Mn5Ge (R32)

Mn5Ge was built from Cu5Ge (R32; itself a constructed crystal) by replacing Cu by Mn.

How was it computed?
PBEsol: plane-wave DFT (our DFT code), gave the structure
HSE06: hybrid DFT (our DFT code), relaxed for itself
MACE-MPA-0: machine-learned potential, relaxed for itself
r2SCAN: meta-GGA DFT (our DFT code), relaxed for itself

Computing times, on virtual CPUs of a shared AMD EPYC server
Method | k-points | One run
PBEsol (our DFT code) | 10×10×10 | 2 min on 1 CPU
r2SCAN (our DFT code) | 10×10×10 | 2.3 min on 1 CPU
HSE06 (our DFT code) | 8×8×8 | 2.3 min on 12 CPUs
RPA@PBEsol (VASP) | n/a | not given
MACE-MPA-0 | n/a | under 1 s on 1 CPU
One run is the wall time to compute the 6-atom cell from scratch, at fixed geometry with those k-points, plus any analysis of its bands, orbitals and charges, which differs between methods. The RPA's time for a cell covers about twenty starts of its program, on the primitive cell and several k-meshes, which count as one run.

The formation energy's elemental references include antiferromagnetic fcc Mn. HSE06 tends to make a metal's bands too wide and its moments too large, so a GGA is often nearer to measurement. The density of states is a broadened average over interpolated bands, and can be 20% or more from the value at the Fermi level itself. Bulk Mn5Ge was computed with parallel spins. At its relaxed geometry under PBEsol, the lower of two antiparallel starts ends about 15 meV per magnetic atom lower, so the moment, gap and stability given are not the ground state's.

What does the calculation predict?
Property | PBEsol | HSE06 | MACE-MPA-0 | r2SCAN
Formation energy (eV/atom) | −0.039 | n/a | −0.060 | n/a
Spin moment per atom (μB) | 0.30 | 3.41 | n/a | 2.99
Volume per atom (Å³) | 10.88 | n/a | 11.36 | n/a
Bulk modulus (GPa) | 241 | n/a | 146 | n/a
Density of states at E_F (states/eV per atom) | 1.44 | 0.51 | n/a | 0.58
Shear modulus (GPa) | 50 | n/a | 54 | n/a

It has no band gap in PBEsol, and the states at the Fermi level are mainly Mn d. It has none in HSE06 either.

What is known of its stability?
At 0 K, PBEsol finds no imaginary vibration at the zone centre. The RPA's numerical error is about 5 meV per atom in a crystal with a clear gap and 15 in one without (40 in a magnetic metal), or at times three times that, so it doesn't resolve smaller differences. Its formation energies count from magnetic elements whose own energies can be 0.1 to 0.2 eV per atom off. In RPA@PBEsol (VASP), at the PBEsol geometry and so with some strain energy, this crystal's formation energy from the elements is −0.019 eV/atom.

Where are the atoms?
data_Mn5Ge
_symmetry_space_group_name_H-M 'R32'
_symmetry_Int_Tables_number 155
_cell_length_a 4.287
_cell_length_b 4.287
_cell_length_c 12.303
_cell_angle_alpha 90
_cell_angle_beta 90
_cell_angle_gamma 120
loop_
_atom_site_label
_atom_site_fract_x
_atom_site_fract_y
_atom_site_fract_z
Mn1 0 0 0.1632
Mn2 0 0.3322 0
Ge1 0 0 0.5